Relaxed structures: Fm-3m SnF3(100) on I4/mmm BaO2(001)

2 cells of SnF3(100) on 5 of BaO2(001), with [010] along [120]; the film is strained by −2.4% and −2.4% in the plane and +0.1% along its normal. The learned potential PET-MAD placed the film on the substrate, for up to three pairs of terminations. DFT then relaxed up to 6 Å on each side of the interface, with the rest of the substrate held and the rest of the film rigid, and the same atoms of each slab alone.

The interface (30 Ba, 60 F, 60 O and 20 Sn atoms), relaxed in r2SCAN+rVV10:
170
Lattice="3.7904 7.5807 0 -7.5807 3.7904 0 0 0 53.76" pbc="T T F"
O -3.794 3.781 6.84
O -0.004 3.781 6.84
O -3.794 7.572 6.84
O -0.004 7.572 6.84
O 3.787 7.572 6.84
Ba -1.901 1.881 7.599
Ba -5.691 5.672 7.599
Ba -1.901 5.672 7.599
Ba 1.89 5.672 7.599
Ba -1.901 9.462 7.599
O -3.797 3.783 8.334
O -0.006 3.783 8.334
O -3.797 7.573 8.334
O -0.006 7.573 8.334
O 3.784 7.573 8.334
O -1.898 1.896 10.237
O -5.688 5.687 10.237
O -1.898 5.687 10.237
O 1.892 5.687 10.237
O -1.898 9.477 10.237
Ba -3.794 3.784 10.979
Ba -0.003 3.784 10.979
Ba -3.794 7.574 10.979
Ba -0.003 7.574 10.979
Ba 3.787 7.574 10.979
O -1.895 1.895 11.716
O -5.686 5.686 11.716
O -1.895 5.686 11.716
O 1.895 5.686 11.716
O -1.895 9.476 11.716
O 0 0 13.632
O -3.79 3.79 13.632
O 0 3.79 13.632
O -3.79 7.581 13.632
O 0 7.581 13.632
Ba -1.895 1.895 14.377
Ba -5.686 5.686 14.377
Ba -1.895 5.686 14.377
Ba 1.895 5.686 14.377
Ba -1.895 9.476 14.377
O 0 0 15.122
O -3.79 3.79 15.122
O 0 3.79 15.122
O -3.79 7.581 15.122
O 0 7.581 15.122
O -1.895 1.895 17.039
O -5.686 5.686 17.039
O -1.895 5.686 17.039
O 1.895 5.686 17.039
O -1.895 9.476 17.039
Ba 0 0 17.784
Ba -3.79 3.79 17.784
Ba 0 3.79 17.784
Ba -3.79 7.581 17.784
Ba 0 7.581 17.784
O -1.895 1.895 18.529
O -5.686 5.686 18.529
O -1.895 5.686 18.529
O 1.895 5.686 18.529
O -1.895 9.476 18.529
O 0 0 20.445
O -3.79 3.79 20.445
O 0 3.79 20.445
O -3.79 7.581 20.445
O 0 7.581 20.445
Ba -1.906 1.898 21.203
Ba -5.677 5.676 21.185
Ba -1.891 5.684 21.197
Ba 1.892 5.691 21.189
Ba -1.881 9.48 21.199
O -0.011 0.008 21.923
O -3.778 3.787 21.929
O 0.003 3.777 21.921
O -3.789 7.59 21.916
O 0.013 7.58 21.93
O -5.649 5.677 23.832
O -1.87 5.682 23.849
O 1.927 5.668 23.878
O -1.883 9.467 23.855
O -1.909 1.908 23.974
Ba 0.028 3.792 24.529
Ba -3.755 7.565 24.466
Ba -3.776 11.361 24.545
Ba -3.805 3.797 24.682
Ba 0.005 7.568 24.669
O -5.646 5.737 25.32
O -1.909 5.702 25.339
O -1.925 9.459 25.344
O 1.935 5.649 25.37
O -1.9 1.903 25.471
F 0.182 0.572 27.151
F -0.363 4.043 27.18
F 0.168 7.085 27.405
F -4.483 3.553 27.482
Sn -4.156 7.941 28.18
Sn -1.567 2.17 28.273
F -5.377 6.093 28.271
F -2.319 6.068 28.264
Sn -5.991 4.189 28.51
Sn -0.428 5.573 28.451
F 1.529 5.096 28.788
F -2.989 9.995 28.943
F 0.086 1.338 29.534
F -1 3.985 29.579
F -0.324 6.572 30.141
F -5.019 4.096 30.203
F -4.132 7.614 30.317
F -2.418 1.855 30.358
F -0.396 1.461 32.348
Sn -2.317 1.93 32.342
F -4.236 2.401 32.335
Sn -6.107 3.825 32.343
F -1.851 3.85 32.341
F 1.45 4.296 32.335
F -4.684 5.696 32.347
Sn -0.421 5.721 32.343
F -2.291 7.147 32.348
Sn -4.212 7.615 32.342
F 1.001 7.591 32.347
F -3.746 9.535 32.341
F -2.32 1.93 34.326
F -4.215 7.616 34.326
F -6.101 3.821 34.705
F -0.416 5.716 34.705
F -0.445 0.505 36.683
Sn -2.317 1.93 36.691
F -4.186 3.356 36.696
Sn -6.107 3.825 36.69
F -0.894 3.801 36.695
F 1.499 5.251 36.696
F -5.641 5.745 36.689
Sn -0.421 5.72 36.69
F -2.341 6.191 36.683
Sn -4.212 7.616 36.691
F 0.045 7.64 36.689
F -2.789 9.486 36.695
F -6.11 3.825 38.674
F -0.424 5.721 38.674
F -2.311 1.926 39.053
F -4.206 7.611 39.053
F -0.396 1.461 41.044
Sn -2.317 1.93 41.038
F -4.236 2.401 41.031
Sn -6.107 3.825 41.039
F -1.851 3.85 41.037
F 1.45 4.296 41.031
F -4.684 5.696 41.043
Sn -0.421 5.721 41.039
F -2.291 7.147 41.044
Sn -4.212 7.615 41.038
F 1.001 7.591 41.043
F -3.746 9.535 41.037
F -2.32 1.897 43.065
F -5.038 4.031 43.081
F 0.648 5.926 43.081
F -4.215 7.583 43.065
F 0.174 0.928 44.284
F -1.721 6.613 44.284
F -0.797 3.973 44.351
F -2.692 9.659 44.351
Sn -5.696 3.846 44.935
Sn -0.01 5.742 44.935
Sn -1.758 1.992 45.173
F -4.888 5.654 45.241
F 0.797 7.549 45.241
Sn -3.654 7.678 45.173
F -3.94 2.965 45.315
F 1.746 4.861 45.315
F -6.43 3.652 46.691
F -0.745 5.547 46.691

The strained slab of Fm-3m SnF3(100) alone (60 F and 20 Sn atoms), relaxed in r2SCAN+rVV10:
80
Lattice="3.7904 7.5807 0 -7.5807 3.7904 0 0 0 33.6" pbc="T T F"
F -5.956 3.536 6.778
F -0.265 5.437 6.78
F -5.233 5.963 8.192
F 0.453 7.864 8.195
F -0.351 1.249 8.265
Sn -2.379 2.434 8.324
F -2.244 6.938 8.264
Sn -4.274 8.119 8.326
Sn -6.132 4.209 8.551
Sn -0.445 6.109 8.552
F -4.366 3.397 9.098
F 1.322 5.296 9.1
F -1.33 4.397 9.162
F -3.227 10.077 9.161
F -2.282 1.92 10.42
F -6.292 4.844 10.403
F -0.604 6.743 10.404
F -4.178 7.603 10.42
F -4.237 2.383 12.444
F -1.852 3.832 12.45
F 1.448 4.278 12.444
F -3.747 9.517 12.45
F -0.398 1.443 12.456
Sn -2.318 1.912 12.45
Sn -6.108 3.807 12.452
F -4.686 5.678 12.456
Sn -0.423 5.703 12.452
F -2.293 7.129 12.456
Sn -4.213 7.597 12.45
F 1 7.573 12.456
F -2.321 1.912 14.435
F -4.216 7.598 14.435
F -6.103 3.803 14.814
F -0.417 5.698 14.814
F -0.447 0.487 16.792
Sn -2.318 1.912 16.8
F -4.188 3.338 16.804
Sn -6.109 3.807 16.798
F -0.895 3.783 16.804
F 1.498 5.233 16.804
F -5.643 5.727 16.798
Sn -0.423 5.702 16.798
F -2.342 6.173 16.792
Sn -4.213 7.598 16.8
F 0.043 7.622 16.798
F -2.791 9.468 16.804
F -6.112 3.807 18.783
F -0.426 5.702 18.783
F -2.312 1.908 19.162
F -4.208 7.593 19.162
Sn -2.318 1.912 21.146
F -4.237 2.383 21.14
Sn -6.108 3.807 21.148
F -1.852 3.832 21.146
F 1.448 4.278 21.14
Sn -0.423 5.703 21.148
Sn -4.213 7.597 21.146
F -3.747 9.517 21.146
F -0.398 1.443 21.152
F -4.686 5.678 21.152
F -2.293 7.129 21.152
F 1 7.573 21.152
F -2.322 1.879 23.173
F -5.039 4.013 23.19
F 0.646 5.908 23.19
F -4.217 7.565 23.173
F 0.172 0.91 24.393
F -1.723 6.595 24.393
F -0.798 3.955 24.46
F -2.693 9.641 24.46
Sn -5.697 3.828 25.043
Sn -0.012 5.723 25.043
Sn -1.76 1.974 25.282
F -4.89 5.636 25.349
F 0.796 7.531 25.349
Sn -3.655 7.66 25.282
F -3.941 2.947 25.424
F 1.744 4.842 25.424
F -6.432 3.634 26.8
F -0.746 5.529 26.8
